Relaxed structures: Ni(001) on YOF(0001) (rhombohedral oxyfluoride structure)

The metal film is strained to fit the substrate, and the learned potential PET-MAD placed it. DFT then relaxed the substrate's upper half and the film's two nearest planes, with the rest of the film rigid.

The substrate's slab alone (24 F, 24 O and 24 Y atoms), relaxed in r2SCAN+rVV10:
72
Lattice="-3.786 6.5575 0 -7.572 -6.5575 0 0 0 29.4428" pbc="T T F"
F -5.68 -3.28 5.5
F -7.573 -0.001 5.5
F -3.787 -0.001 5.5
F -0.001 -0.001 5.5
F -5.68 3.277 5.5
F -1.894 3.277 5.5
Y -7.573 -2.187 6.562
Y -3.787 -2.187 6.562
Y -9.466 1.092 6.562
Y -5.679 1.092 6.562
Y -1.894 1.092 6.562
Y -3.787 4.371 6.562
O -7.573 -4.373 7.127
O -9.466 -1.094 7.127
O -5.68 -1.094 7.127
O -1.894 -1.094 7.127
O -7.573 2.185 7.127
O -3.787 2.185 7.127
O -7.572 -2.187 8.813
O -3.786 -2.187 8.813
O -9.465 1.092 8.813
O -5.679 1.092 8.813
O -1.893 1.092 8.813
O -3.786 4.371 8.813
Y -7.572 -4.372 9.375
Y -9.465 -1.094 9.375
Y -5.679 -1.094 9.375
Y -1.893 -1.094 9.375
Y -7.572 2.185 9.375
Y -3.786 2.185 9.375
F -5.679 -3.279 10.426
F -7.572 0 10.426
F -3.786 0 10.426
F 0 0 10.426
F -5.679 3.279 10.426
F -1.893 3.279 10.426
F -7.572 -4.372 11.783
F -9.465 -1.093 11.783
F -5.679 -1.093 11.783
F -1.893 -1.093 11.783
F -7.572 2.186 11.783
F -3.786 2.186 11.783
Y -5.679 -3.28 12.832
Y -7.572 -0.001 12.832
Y -3.786 -0.001 12.832
Y 0 -0.001 12.832
Y -5.679 3.278 12.832
Y -1.893 3.278 12.832
O -7.572 -2.186 13.394
O -3.787 -2.187 13.394
O -9.466 1.092 13.394
O -5.68 1.092 13.394
O -1.894 1.092 13.394
O -3.787 4.371 13.394
O -5.68 -3.28 15.077
O -7.573 -0.001 15.077
O -3.787 -0.001 15.077
O -0.001 -0.001 15.077
O -5.68 3.278 15.077
O -1.894 3.278 15.077
Y -7.573 -2.187 15.643
Y -3.787 -2.187 15.643
Y -9.466 1.092 15.643
Y -5.68 1.092 15.643
Y -1.894 1.092 15.643
Y -3.787 4.371 15.643
F -7.573 -4.373 16.704
F -9.466 -1.094 16.704
F -5.68 -1.094 16.704
F -1.894 -1.094 16.704
F -7.573 2.185 16.704
F -3.787 2.185 16.704

The strained film alone (48 Ni atoms), relaxed in r2SCAN+rVV10:
48
Lattice="-3.786 6.5575 0 -7.572 -6.5575 0 0 0 29.4428" pbc="T T F"
Ni -7.683 -3.957 19.05
Ni -5.475 -2.864 19.05
Ni -8.945 -1.771 19.05
Ni -3.266 -1.771 19.05
Ni -6.737 -0.678 19.05
Ni -1.058 -0.678 19.05
Ni -10.207 0.415 19.05
Ni -4.528 0.415 19.05
Ni -7.999 1.508 19.05
Ni -2.32 1.508 19.05
Ni -5.79 2.601 19.05
Ni -3.582 3.694 19.05
Ni -5.948 -4.503 20.69
Ni -7.21 -2.317 20.69
Ni -5.001 -1.224 20.69
Ni -8.472 -0.132 20.69
Ni -2.793 -0.132 20.69
Ni -6.263 0.961 20.69
Ni -0.584 0.961 20.69
Ni -4.055 2.054 20.69
Ni -7.525 3.147 20.69
Ni -1.846 3.147 20.69
Ni -5.317 4.24 20.69
Ni -3.108 5.333 20.69
Ni -7.684 -3.958 22.43
Ni -5.476 -2.865 22.43
Ni -8.946 -1.772 22.43
Ni -3.267 -1.772 22.43
Ni -6.738 -0.679 22.43
Ni -1.059 -0.679 22.43
Ni -10.208 0.414 22.43
Ni -4.529 0.414 22.43
Ni -8 1.507 22.43
Ni -2.321 1.507 22.43
Ni -5.791 2.6 22.43
Ni -3.583 3.693 22.43
Ni -5.949 -4.504 24.163
Ni -7.211 -2.318 24.163
Ni -5.003 -1.226 24.163
Ni -8.473 -0.133 24.163
Ni -2.794 -0.133 24.163
Ni -6.265 0.96 24.163
Ni -0.586 0.96 24.163
Ni -4.056 2.053 24.163
Ni -7.527 3.146 24.163
Ni -1.848 3.146 24.163
Ni -5.318 4.239 24.163
Ni -3.11 5.332 24.163
